Relaxed structures from a DFT study of Mo substituting for Si at the coincidence interface of tetragonal MoSi2(110) with Ru(0001)

They can include metastable forms and reference structures, such as a clean host or a free molecule. Learned potentials proposed many of the starting structures, and made any amorphous part.

A periodic cell (Mo43Ru76Si83), relaxed in r2SCAN with the first 40 atoms held:
202
Lattice="11.2827 3.9183 0 2.2264 11.755 0 -0.1415 0.4858 22.0889" pbc="T T T"
Ru 4.517 6.763 18.339
Ru 7.718 11.385 18.328
Ru 2.118 11.882 18.348
Ru 8.414 4.146 18.404
Ru 5.794 4.339 18.433
Ru 3.049 4.601 18.406
Ru 10.044 6.391 18.44
Ru 10.327 11.201 18.42
Ru 9.198 13.716 18.431
Ru 4.152 2.087 18.53
Ru 1.459 2.294 18.458
Ru 1.868 7.049 18.457
Ru 11.603 8.72 18.48
Ru 8.821 8.961 18.473
Ru 7.291 6.722 18.571
Ru 6.128 9.218 18.63
Ru 3.401 9.275 18.559
Ru 4.854 11.588 18.589
Ru 11.992 13.379 18.613
Si 0.218 2.161 20.59
Si 4.746 4.825 20.564
Si 9.343 4.796 20.554
Si 2.537 6.048 20.6
Si 4.74 10 20.601
Si 9.266 10.03 20.606
Si 9.257 12.56 20.561
Mo 2.497 3.477 20.746
Mo 4.809 7.426 20.72
Si 2.464 8.647 20.668
Si 7.117 8.63 20.689
Mo 2.495 11.251 20.725
Mo 6.958 11.342 20.727
Mo 11.532 11.267 20.733
Si 4.717 12.712 20.682
Si 4.84 2.19 20.785
Mo 7.038 3.479 20.784
Si 7.064 5.976 20.786
Mo 9.29 7.379 20.767
Si 11.446 14.008 20.783
Si 11.501 8.676 20.881
Si 3.797 6.261 0.834
Si 6.021 10.171 0.839
Si 3.754 11.462 0.846
Si 8.263 11.473 0.839
Si 1.526 2.332 0.869
Si 6.068 2.344 0.896
Si 3.784 3.637 0.858
Si 8.311 3.634 0.864
Mo 1.537 4.949 0.879
Mo 6.036 4.95 0.885
Mo 10.568 4.936 0.885
Si 8.311 6.25 0.882
Si 1.51 7.548 0.86
Si 10.525 7.542 0.916
Si 6.037 7.558 0.861
Mo 3.778 8.854 0.864
Mo 8.281 8.875 0.868
Si 10.548 10.171 0.857
Mo 6.007 12.785 0.871
Mo 10.536 12.761 0.875
Si 12.81 14.083 0.872
Si 0.395 1.669 3.127
Mo 2.66 2.987 3.133
Mo 7.181 2.986 3.134
Si 4.924 4.299 3.135
Si 9.449 4.297 3.129
Si 2.648 5.593 3.135
Si 7.157 5.592 3.127
Mo 4.909 6.903 3.131
Mo 9.424 6.905 3.139
Si 2.662 8.215 3.117
Si 7.172 8.221 3.12
Si 11.699 8.218 3.136
Si 4.891 9.509 3.116
Si 9.406 9.514 3.125
Mo 2.641 10.819 3.129
Mo 7.153 10.824 3.124
Mo 11.674 10.82 3.131
Si 4.902 12.133 3.127
Si 9.419 12.132 3.124
Si 7.132 13.429 3.13
Si 11.655 13.423 3.118
Si 1.545 2.341 5.4
Si 6.066 2.347 5.393
Si 3.774 3.635 5.402
Si 8.301 3.638 5.388
Mo 1.526 4.945 5.388
Mo 6.045 4.948 5.387
Mo 10.564 4.947 5.387
Si 3.787 6.256 5.385
Si 8.311 6.255 5.395
Si 10.546 7.548 5.4
Si 1.511 7.55 5.382
Si 6.02 7.55 5.385
Mo 3.775 8.863 5.384
Mo 8.297 8.861 5.376
Si 6.039 10.18 5.39
Si 10.563 10.177 5.39
Si 3.759 11.472 5.386
Si 8.269 11.471 5.375
Mo 6.02 12.79 5.381
Mo 10.539 12.784 5.377
Si 12.81 14.095 5.384
Mo 7.183 3.007 7.639
Mo 4.896 6.891 7.64
Si 7.186 8.238 7.614
Si 9.418 9.519 7.632
Mo 2.64 10.824 7.634
Mo 7.158 10.832 7.602
Mo 11.683 10.819 7.635
Si 9.41 12.135 7.639
Si 7.141 13.448 7.632
Si 11.648 13.424 7.622
Si 0.415 1.681 7.675
Mo 2.659 2.996 7.658
Si 4.926 4.3 7.66
Si 9.451 4.298 7.678
Si 2.637 5.587 7.688
Si 7.172 5.597 7.662
Mo 9.438 6.894 7.655
Si 2.647 8.213 7.655
Si 11.684 8.208 7.659
Si 4.91 9.52 7.668
Si 4.912 12.13 7.67
Si 6.078 7.558 9.733
Mo 8.311 8.876 9.845
Si 10.527 10.268 9.835
Mo 10.523 12.767 9.83
Si 8.363 14.014 9.818
Si 12.725 14.07 9.822
Mo 1.483 4.9 9.896
Mo 10.618 4.904 9.882
Mo 6.045 4.987 9.877
Si 10.475 7.599 9.918
Mo 3.774 8.866 9.861
Si 3.774 11.401 9.916
Mo 6.046 12.843 9.869
Si 1.555 2.328 10.022
Si 3.822 3.705 9.955
Si 8.308 6.216 10.014
Si 3.75 6.287 10.02
Si 8.265 11.479 10.035
Si 8.318 3.693 10.06
Si 1.534 7.501 10.061
Mo 6.055 10.187 10.163
Ru 5.55 2.847 11.984
Ru 2.874 3.041 12.049
Ru 11.43 7.025 11.992
Ru 10.257 9.51 12.049
Ru 8.73 7.287 12.147
Ru 5.965 7.541 12.135
Ru 2.122 10.227 12.093
Ru 3.634 12.479 12.063
Ru 7.223 5.043 12.204
Ru 4.408 5.274 12.157
Ru 3.218 7.717 12.206
Ru 7.585 9.862 12.227
Ru 4.751 10.047 12.248
Ru 11.759 11.898 12.185
Ru 9.141 12.089 12.222
Ru 10.575 14.287 12.184
Ru 9.833 4.852 12.281
Ru 1.757 5.557 12.28
Ru 6.367 12.156 12.276
Ru 7.292 6.667 14.238
Ru 4.566 6.849 14.238
Ru 11.575 8.688 14.238
Ru 10.385 11.115 14.239
Ru 2.178 11.793 14.239
Ru 9.132 13.698 14.244
Ru 4.2 2.104 14.263
Ru 1.486 2.309 14.252
Ru 8.45 4.141 14.339
Ru 5.775 4.36 14.27
Ru 3.001 4.551 14.263
Ru 10.045 6.462 14.255
Ru 1.819 7.08 14.344
Ru 8.85 8.886 14.301
Ru 6.09 9.118 14.268
Ru 3.345 9.308 14.31
Ru 7.663 11.379 14.34
Ru 4.889 11.607 14.298
Ru 11.945 13.459 14.255
Ru 2.895 2.993 16.346
Ru 9.9 4.867 16.288
Ru 4.452 5.238 16.274
Ru 11.779 11.874 16.348
Ru 9.107 12.101 16.287
Ru 5.599 2.784 16.371
Ru 7.167 5.122 16.382
Ru 1.708 5.476 16.376
Ru 11.465 7.123 16.373
Ru 8.719 7.328 16.361
Ru 5.985 7.546 16.387
Ru 3.268 7.762 16.361
Ru 10.262 9.579 16.382
Ru 7.513 9.773 16.367
Ru 4.783 10.009 16.377
Ru 2.063 10.226 16.384
Ru 6.315 12.283 16.39
Ru 3.596 12.483 16.359
Ru 10.637 14.298 16.371

A periodic cell (Mo43Ru76Si83), relaxed in r2SCAN with the first 40 atoms held:
202
Lattice="11.2827 3.9183 0 2.2264 11.755 0 -0.1415 0.4858 22.0889" pbc="T T T"
Ru 4.517 6.763 18.339
Ru 7.718 11.385 18.328
Ru 2.118 11.882 18.348
Ru 8.414 4.146 18.404
Ru 5.794 4.339 18.433
Ru 3.049 4.601 18.406
Ru 10.044 6.391 18.44
Ru 10.327 11.201 18.42
Ru 9.198 13.716 18.431
Ru 4.152 2.087 18.53
Ru 1.459 2.294 18.458
Ru 1.868 7.049 18.457
Ru 11.603 8.72 18.48
Ru 8.821 8.961 18.473
Ru 7.291 6.722 18.571
Ru 6.128 9.218 18.63
Ru 3.401 9.275 18.559
Ru 4.854 11.588 18.589
Ru 11.992 13.379 18.613
Si 0.218 2.161 20.59
Si 4.746 4.825 20.564
Si 9.343 4.796 20.554
Si 2.537 6.048 20.6
Si 4.74 10 20.601
Si 9.266 10.03 20.606
Si 9.257 12.56 20.561
Mo 2.497 3.477 20.746
Mo 4.809 7.426 20.72
Si 2.464 8.647 20.668
Si 7.117 8.63 20.689
Mo 2.495 11.251 20.725
Mo 6.958 11.342 20.727
Mo 11.532 11.267 20.733
Si 4.717 12.712 20.682
Si 4.84 2.19 20.785
Mo 7.038 3.479 20.784
Si 7.064 5.976 20.786
Mo 9.29 7.379 20.767
Si 11.446 14.008 20.783
Si 11.501 8.676 20.881
Si 3.795 6.255 0.834
Si 6.019 10.165 0.84
Si 3.752 11.456 0.846
Si 8.261 11.466 0.84
Si 1.523 2.325 0.868
Si 6.065 2.337 0.897
Si 3.781 3.631 0.858
Si 8.308 3.627 0.866
Mo 1.535 4.943 0.88
Mo 6.034 4.943 0.885
Mo 10.565 4.929 0.886
Si 8.309 6.244 0.881
Si 1.508 7.542 0.861
Si 10.522 7.535 0.915
Si 6.035 7.552 0.862
Mo 3.777 8.848 0.864
Mo 8.278 8.869 0.869
Si 10.545 10.165 0.857
Mo 6.004 12.78 0.872
Mo 10.533 12.755 0.876
Si 12.808 14.077 0.873
Si 0.39 1.657 3.127
Mo 2.656 2.976 3.133
Mo 7.176 2.973 3.136
Si 4.92 4.287 3.135
Si 9.444 4.285 3.128
Si 2.644 5.583 3.134
Si 7.152 5.58 3.126
Mo 4.904 6.893 3.131
Mo 9.418 6.894 3.137
Si 2.657 8.204 3.117
Si 7.168 8.21 3.12
Si 11.694 8.207 3.132
Si 4.886 9.498 3.119
Si 9.401 9.503 3.125
Mo 2.637 10.807 3.131
Mo 7.148 10.814 3.129
Mo 11.67 10.809 3.13
Si 4.897 12.122 3.128
Si 9.413 12.12 3.127
Si 7.128 13.417 3.131
Si 11.65 13.411 3.121
Si 1.539 2.324 5.397
Si 6.057 2.326 5.395
Si 3.767 3.618 5.4
Si 8.293 3.619 5.39
Mo 1.521 4.932 5.383
Mo 6.037 4.932 5.387
Mo 10.56 4.926 5.386
Si 3.781 6.241 5.382
Si 8.302 6.238 5.395
Si 1.505 7.536 5.383
Si 6.013 7.534 5.385
Si 10.538 7.531 5.388
Mo 3.769 8.848 5.386
Mo 8.286 8.85 5.378
Si 6.034 10.165 5.394
Si 10.556 10.162 5.39
Si 3.754 11.455 5.39
Si 8.262 11.455 5.391
Mo 6.013 12.768 5.387
Mo 10.533 12.765 5.38
Si 12.805 14.079 5.386
Mo 7.171 2.968 7.631
Mo 4.877 6.885 7.64
Mo 9.431 6.877 7.622
Si 7.185 8.197 7.612
Si 11.673 8.187 7.643
Si 9.403 9.504 7.633
Mo 2.648 10.798 7.65
Mo 7.144 10.812 7.642
Mo 11.672 10.799 7.636
Si 7.123 13.416 7.648
Si 11.644 13.403 7.62
Si 0.415 1.656 7.665
Mo 2.648 2.976 7.651
Si 4.914 4.274 7.651
Si 9.431 4.283 7.677
Si 2.626 5.569 7.684
Si 7.161 5.578 7.676
Si 2.642 8.192 7.663
Si 4.9 9.5 7.653
Si 4.9 12.121 7.677
Si 9.399 12.112 7.657
Si 6.055 7.56 9.731
Mo 8.286 8.857 9.847
Si 10.508 10.248 9.827
Mo 10.526 12.756 9.832
Si 8.332 13.975 9.829
Si 12.736 14.027 9.824
Si 3.797 3.666 9.946
Mo 1.462 4.882 9.885
Mo 6.028 4.929 9.868
Mo 10.615 4.878 9.871
Si 10.473 7.601 9.917
Mo 3.787 8.828 9.868
Si 3.803 11.345 9.94
Mo 6.005 12.815 9.89
Si 1.539 2.318 10.018
Si 8.313 3.607 10.024
Si 3.739 6.262 10.02
Si 6.067 10.152 10.029
Si 1.536 7.482 10.06
Si 8.215 11.455 10.066
Mo 8.305 6.177 10.152
Ru 5.574 2.875 12.009
Ru 11.425 7.046 12.025
Ru 3.648 12.5 12.015
Ru 2.876 3.053 12.056
Ru 5.979 7.529 12.139
Ru 10.267 9.535 12.062
Ru 2.121 10.256 12.082
Ru 7.218 4.992 12.242
Ru 4.424 5.285 12.157
Ru 8.77 7.354 12.231
Ru 3.24 7.728 12.216
Ru 7.518 9.871 12.176
Ru 4.816 10.041 12.157
Ru 11.775 11.913 12.184
Ru 9.144 12.105 12.218
Ru 10.582 14.288 12.204
Ru 9.804 4.894 12.276
Ru 1.763 5.572 12.267
Ru 6.384 12.207 12.271
Ru 4.201 2.106 14.243
Ru 1.479 2.315 14.25
Ru 4.577 6.851 14.242
Ru 11.575 8.701 14.232
Ru 6.091 9.123 14.239
Ru 10.397 11.134 14.242
Ru 8.46 4.142 14.35
Ru 5.754 4.362 14.303
Ru 3.005 4.562 14.26
Ru 10.06 6.469 14.279
Ru 7.3 6.666 14.268
Ru 1.826 7.093 14.337
Ru 8.834 8.948 14.305
Ru 3.376 9.341 14.269
Ru 7.653 11.383 14.336
Ru 4.899 11.605 14.271
Ru 2.188 11.806 14.255
Ru 11.964 13.471 14.252
Ru 9.138 13.704 14.252
Ru 2.897 2.997 16.344
Ru 9.903 4.869 16.3
Ru 4.446 5.244 16.283
Ru 11.785 11.881 16.345
Ru 9.105 12.103 16.282
Ru 3.606 12.485 16.349
Ru 5.6 2.782 16.373
Ru 7.166 5.119 16.39
Ru 1.71 5.484 16.373
Ru 11.476 7.131 16.384
Ru 8.729 7.345 16.359
Ru 5.982 7.557 16.389
Ru 3.275 7.775 16.352
Ru 10.267 9.585 16.384
Ru 7.498 9.78 16.369
Ru 4.793 10.013 16.366
Ru 2.075 10.227 16.379
Ru 6.315 12.284 16.379
Ru 10.643 14.297 16.378

A periodic cell (Mo43Ru76Si83), relaxed in r2SCAN with the first 40 atoms held:
202
Lattice="11.2827 3.9183 0 2.2264 11.755 0 -0.1415 0.4858 22.0889" pbc="T T T"
Ru 4.517 6.763 18.339
Ru 7.718 11.385 18.328
Ru 2.118 11.882 18.348
Ru 8.414 4.146 18.404
Ru 5.794 4.339 18.433
Ru 3.049 4.601 18.406
Ru 10.044 6.391 18.44
Ru 10.327 11.201 18.42
Ru 9.198 13.716 18.431
Ru 4.152 2.087 18.53
Ru 1.459 2.294 18.458
Ru 1.868 7.049 18.457
Ru 11.603 8.72 18.48
Ru 8.821 8.961 18.473
Ru 7.291 6.722 18.571
Ru 6.128 9.218 18.63
Ru 3.401 9.275 18.559
Ru 4.854 11.588 18.589
Ru 11.992 13.379 18.613
Si 0.218 2.161 20.59
Si 4.746 4.825 20.564
Si 9.343 4.796 20.554
Si 2.537 6.048 20.6
Si 4.74 10 20.601
Si 9.266 10.03 20.606
Si 9.257 12.56 20.561
Mo 2.497 3.477 20.746
Mo 4.809 7.426 20.72
Si 2.464 8.647 20.668
Si 7.117 8.63 20.689
Mo 2.495 11.251 20.725
Mo 6.958 11.342 20.727
Mo 11.532 11.267 20.733
Si 4.717 12.712 20.682
Si 4.84 2.19 20.785
Mo 7.038 3.479 20.784
Si 7.064 5.976 20.786
Mo 9.29 7.379 20.767
Si 11.446 14.008 20.783
Si 11.501 8.676 20.881
Si 3.797 6.259 0.834
Si 6.022 10.169 0.841
Si 3.753 11.46 0.845
Si 8.263 11.47 0.84
Si 1.526 2.33 0.866
Si 6.068 2.341 0.896
Si 3.784 3.635 0.856
Si 8.31 3.631 0.863
Mo 1.537 4.947 0.88
Mo 6.037 4.947 0.885
Mo 10.567 4.934 0.886
Si 8.311 6.249 0.88
Si 1.51 7.546 0.861
Si 10.524 7.54 0.915
Si 6.037 7.557 0.862
Mo 3.779 8.852 0.865
Mo 8.281 8.873 0.87
Si 10.548 10.17 0.857
Mo 6.007 12.783 0.873
Mo 10.535 12.758 0.878
Si 12.81 14.081 0.872
Si 0.394 1.665 3.122
Mo 2.661 2.983 3.129
Mo 7.18 2.98 3.136
Si 4.926 4.297 3.129
Si 9.446 4.291 3.122
Si 2.648 5.591 3.136
Si 7.157 5.589 3.125
Mo 4.909 6.901 3.131
Mo 9.423 6.902 3.14
Si 2.662 8.212 3.118
Si 7.172 8.218 3.12
Si 11.698 8.215 3.133
Si 4.891 9.505 3.119
Si 9.406 9.511 3.126
Mo 2.64 10.815 3.132
Mo 7.153 10.821 3.131
Mo 11.674 10.816 3.134
Si 4.902 12.129 3.127
Si 9.418 12.127 3.128
Si 7.133 13.424 3.131
Si 11.654 13.418 3.121
Si 1.547 2.337 5.386
Si 6.067 2.341 5.397
Si 3.781 3.633 5.377
Si 8.299 3.63 5.386
Mo 1.528 4.94 5.388
Mo 6.046 4.946 5.384
Mo 10.564 4.937 5.384
Si 3.791 6.254 5.386
Si 8.308 6.252 5.396
Si 1.51 7.544 5.385
Si 6.019 7.548 5.385
Si 10.542 7.546 5.396
Mo 3.777 8.857 5.387
Mo 8.292 8.862 5.383
Si 6.04 10.177 5.395
Si 10.561 10.171 5.395
Si 3.763 11.462 5.387
Si 8.268 11.466 5.392
Mo 6.021 12.782 5.388
Mo 10.537 12.775 5.385
Si 12.812 14.086 5.39
Si 0.383 1.655 7.61
Mo 2.675 3.003 7.619
Mo 7.184 3.001 7.644
Mo 4.896 6.899 7.649
Mo 9.421 6.89 7.639
Si 7.189 8.223 7.611
Si 9.407 9.507 7.644
Mo 2.65 10.797 7.639
Mo 7.148 10.831 7.649
Mo 11.684 10.806 7.644
Si 7.149 13.435 7.632
Si 11.647 13.412 7.623
Si 4.928 4.301 7.657
Si 9.441 4.284 7.676
Si 2.644 5.595 7.671
Si 7.168 5.591 7.664
Si 2.652 8.205 7.662
Si 11.674 8.185 7.673
Si 4.907 9.518 7.659
Si 4.893 12.14 7.69
Si 9.41 12.127 7.66
Si 6.076 7.567 9.751
Mo 8.296 8.858 9.848
Si 10.514 10.258 9.83
Mo 10.535 12.762 9.831
Si 8.366 14.006 9.83
Si 12.742 14.036 9.812
Mo 1.519 2.3 9.938
Mo 1.484 4.893 9.892
Mo 10.61 4.894 9.873
Mo 6.037 4.972 9.877
Mo 3.793 8.858 9.871
Mo 6.038 12.854 9.888
Si 3.832 3.689 10.004
Si 8.292 6.216 10.005
Si 3.76 6.291 10.012
Si 10.453 7.586 9.992
Si 6.074 10.167 10.034
Si 3.789 11.37 10.011
Si 8.296 3.677 10.069
Si 1.539 7.526 10.058
Si 8.255 11.423 10.055
Ru 5.567 2.859 12.004
Ru 2.884 3.009 12.127
Ru 11.462 7.088 12.123
Ru 8.736 7.283 12.145
Ru 10.269 9.528 12.052
Ru 2.118 10.251 12.082
Ru 3.612 12.495 12.149
Ru 7.223 5.053 12.203
Ru 4.396 5.279 12.151
Ru 5.953 7.524 12.151
Ru 3.232 7.728 12.21
Ru 7.509 9.844 12.178
Ru 4.82 10.04 12.163
Ru 11.76 11.898 12.186
Ru 9.132 12.107 12.208
Ru 10.587 14.289 12.192
Ru 9.821 4.845 12.271
Ru 1.745 5.575 12.274
Ru 6.389 12.197 12.258
Ru 4.56 6.846 14.249
Ru 11.569 8.71 14.245
Ru 10.38 11.128 14.238
Ru 4.21 2.091 14.251
Ru 1.483 2.315 14.283
Ru 8.451 4.148 14.347
Ru 5.774 4.37 14.269
Ru 3.001 4.565 14.268
Ru 10.031 6.455 14.268
Ru 7.297 6.664 14.251
Ru 1.821 7.086 14.344
Ru 8.83 8.907 14.267
Ru 6.089 9.12 14.252
Ru 3.372 9.333 14.268
Ru 7.651 11.374 14.33
Ru 4.907 11.592 14.286
Ru 2.157 11.796 14.252
Ru 11.955 13.457 14.256
Ru 9.14 13.703 14.251
Ru 9.895 4.869 16.301
Ru 4.451 5.237 16.276
Ru 11.778 11.875 16.347
Ru 9.101 12.1 16.279
Ru 5.599 2.785 16.369
Ru 2.901 2.997 16.351
Ru 7.166 5.122 16.386
Ru 1.709 5.482 16.38
Ru 11.461 7.129 16.382
Ru 8.721 7.341 16.351
Ru 5.982 7.551 16.386
Ru 3.269 7.774 16.355
Ru 10.254 9.582 16.375
Ru 7.506 9.773 16.363
Ru 4.789 10.009 16.369
Ru 2.07 10.223 16.378
Ru 6.319 12.277 16.386
Ru 3.602 12.475 16.357
Ru 10.641 14.297 16.374

A periodic cell (Mo42Ru76Si84), relaxed in r2SCAN with the first 40 atoms held:
202
Lattice="11.2827 3.9183 0 2.2264 11.755 0 -0.1415 0.4858 22.0889" pbc="T T T"
Ru 4.517 6.763 18.339
Ru 7.718 11.385 18.328
Ru 2.118 11.882 18.348
Ru 8.414 4.146 18.404
Ru 5.794 4.339 18.433
Ru 3.049 4.601 18.406
Ru 10.044 6.391 18.44
Ru 10.327 11.201 18.42
Ru 9.198 13.716 18.431
Ru 4.152 2.087 18.53
Ru 1.459 2.294 18.458
Ru 1.868 7.049 18.457
Ru 11.603 8.72 18.48
Ru 8.821 8.961 18.473
Ru 7.291 6.722 18.571
Ru 6.128 9.218 18.63
Ru 3.401 9.275 18.559
Ru 4.854 11.588 18.589
Ru 11.992 13.379 18.613
Si 0.218 2.161 20.59
Si 4.746 4.825 20.564
Si 9.343 4.796 20.554
Si 2.537 6.048 20.6
Si 4.74 10 20.601
Si 9.266 10.03 20.606
Si 9.257 12.56 20.561
Mo 2.497 3.477 20.746
Mo 4.809 7.426 20.72
Si 2.464 8.647 20.668
Si 7.117 8.63 20.689
Mo 2.495 11.251 20.725
Mo 6.958 11.342 20.727
Mo 11.532 11.267 20.733
Si 4.717 12.712 20.682
Si 4.84 2.19 20.785
Mo 7.038 3.479 20.784
Si 7.064 5.976 20.786
Mo 9.29 7.379 20.767
Si 11.446 14.008 20.783
Si 11.501 8.676 20.881
Si 3.796 6.259 0.838
Si 6.02 10.169 0.843
Si 3.752 11.46 0.849
Si 8.261 11.47 0.843
Si 1.524 2.33 0.872
Si 6.066 2.342 0.9
Si 3.782 3.635 0.862
Si 8.308 3.632 0.868
Mo 1.535 4.947 0.883
Mo 6.035 4.947 0.889
Mo 10.565 4.934 0.89
Si 8.31 6.248 0.885
Si 1.508 7.546 0.864
Si 10.523 7.539 0.919
Si 6.035 7.556 0.865
Mo 3.777 8.852 0.868
Mo 8.279 8.873 0.872
Si 10.546 10.169 0.86
Mo 6.005 12.783 0.875
Mo 10.534 12.759 0.88
Si 12.809 14.081 0.876
Si 0.391 1.665 3.133
Mo 2.656 2.983 3.14
Mo 7.176 2.981 3.142
Si 4.921 4.295 3.141
Si 9.445 4.292 3.136
Si 2.644 5.59 3.141
Si 7.153 5.587 3.133
Mo 4.905 6.9 3.137
Mo 9.42 6.902 3.146
Si 2.658 8.211 3.123
Si 7.169 8.217 3.125
Si 11.695 8.214 3.141
Si 4.887 9.505 3.124
Si 9.403 9.511 3.13
Mo 2.638 10.815 3.137
Mo 7.15 10.821 3.135
Mo 11.67 10.816 3.138
Si 4.898 12.13 3.135
Si 9.414 12.128 3.133
Si 7.129 13.425 3.137
Si 11.65 13.419 3.127
Si 1.54 2.335 5.409
Si 6.059 2.34 5.406
Si 3.769 3.629 5.41
Si 8.294 3.631 5.4
Mo 1.521 4.941 5.396
Mo 6.039 4.943 5.395
Mo 10.559 4.938 5.397
Si 8.306 6.249 5.402
Si 3.783 6.251 5.392
Si 1.506 7.546 5.392
Si 6.014 7.545 5.392
Si 10.54 7.542 5.408
Mo 3.77 8.858 5.393
Mo 8.289 8.857 5.387
Si 6.035 10.176 5.4
Si 10.556 10.172 5.4
Si 3.755 11.466 5.398
Si 8.264 11.467 5.397
Mo 6.015 12.781 5.395
Mo 10.533 12.778 5.39
Si 12.807 14.089 5.396
Si 7.186 8.22 7.615
Si 9.4 9.511 7.648
Mo 7.144 10.825 7.643
Mo 11.674 10.812 7.643
Si 11.643 13.417 7.633
Si 0.407 1.672 7.689
Mo 2.65 2.989 7.664
Mo 7.175 3 7.652
Si 4.918 4.294 7.669
Si 9.447 4.288 7.688
Si 2.631 5.582 7.695
Si 7.163 5.59 7.673
Mo 4.892 6.894 7.651
Mo 9.43 6.886 7.66
Si 2.645 8.206 7.672
Si 11.674 8.203 7.667
Si 4.902 9.511 7.662
Mo 2.648 10.812 7.657
Si 4.901 12.136 7.683
Si 9.401 12.127 7.664
Si 7.127 13.433 7.656
Si 6.069 7.567 9.745
Si 10.506 10.268 9.839
Mo 10.529 12.765 9.836
Si 8.348 13.992 9.841
Si 12.727 14.056 9.836
Mo 1.476 4.9 9.899
Mo 10.608 4.904 9.892
Mo 6.037 4.976 9.887
Si 10.45 7.615 9.931
Mo 3.787 8.849 9.877
Mo 8.279 8.867 9.853
Si 3.796 11.371 9.941
Mo 6.016 12.832 9.895
Si 1.543 2.327 10.021
Si 3.821 3.679 9.956
Si 8.302 6.213 10.02
Si 3.747 6.279 10.022
Si 6.065 10.167 10.037
Si 8.311 3.685 10.061
Si 1.538 7.501 10.059
Si 8.225 11.448 10.062
Ru 5.571 2.862 12.011
Ru 11.434 7.03 11.992
Ru 3.641 12.491 12.035
Ru 2.876 3.049 12.06
Ru 5.954 7.524 12.144
Ru 10.267 9.523 12.053
Ru 2.121 10.239 12.095
Ru 7.229 5.044 12.205
Ru 4.411 5.278 12.162
Ru 8.734 7.286 12.152
Ru 3.228 7.726 12.216
Ru 7.517 9.852 12.181
Ru 4.816 10.031 12.165
Ru 11.766 11.902 12.187
Ru 9.143 12.1 12.215
Ru 10.588 14.286 12.19
Ru 9.842 4.858 12.29
Ru 1.757 5.562 12.282
Ru 6.384 12.198 12.271
Ru 4.203 2.1 14.243
Ru 7.299 6.666 14.246
Ru 4.566 6.845 14.248
Ru 11.573 8.693 14.236
Ru 6.091 9.118 14.247
Ru 10.388 11.122 14.236
Ru 2.184 11.801 14.243
Ru 9.143 13.702 14.249
Ru 1.484 2.314 14.251
Ru 8.456 4.145 14.343
Ru 5.778 4.367 14.276
Ru 3.004 4.553 14.265
Ru 10.052 6.47 14.258
Ru 1.823 7.088 14.343
Ru 8.835 8.907 14.27
Ru 3.378 9.333 14.276
Ru 7.657 11.374 14.33
Ru 4.898 11.6 14.272
Ru 11.957 13.459 14.253
Ru 2.898 2.992 16.346
Ru 9.901 4.871 16.29
Ru 4.452 5.236 16.278
Ru 11.78 11.876 16.346
Ru 9.104 12.1 16.278
Ru 3.604 12.481 16.35
Ru 5.6 2.783 16.368
Ru 7.17 5.123 16.385
Ru 1.709 5.48 16.375
Ru 11.468 7.126 16.375
Ru 8.724 7.338 16.354
Ru 5.985 7.551 16.386
Ru 3.272 7.772 16.355
Ru 10.259 9.579 16.377
Ru 7.507 9.774 16.363
Ru 4.792 10.012 16.37
Ru 2.072 10.225 16.378
Ru 6.317 12.28 16.379
Ru 10.643 14.298 16.373
